Relaxed structures from a DFT study of ScCl3 (R-3)

They can include metastable forms and reference structures, such as a clean host or a free molecule. Learned potentials proposed many of the starting structures, and made any amorphous part.

A crystal (ScCl3), relaxed in rev-vdW-DF2:
{"group": "R-3", "cell": {"a": 6.362, "c": 17.716}, "sites": [["Cl", "18f", 0.0005, 0.3566, 0.9201], ["Sc", "6c", 0, 0, 0.3335]]}
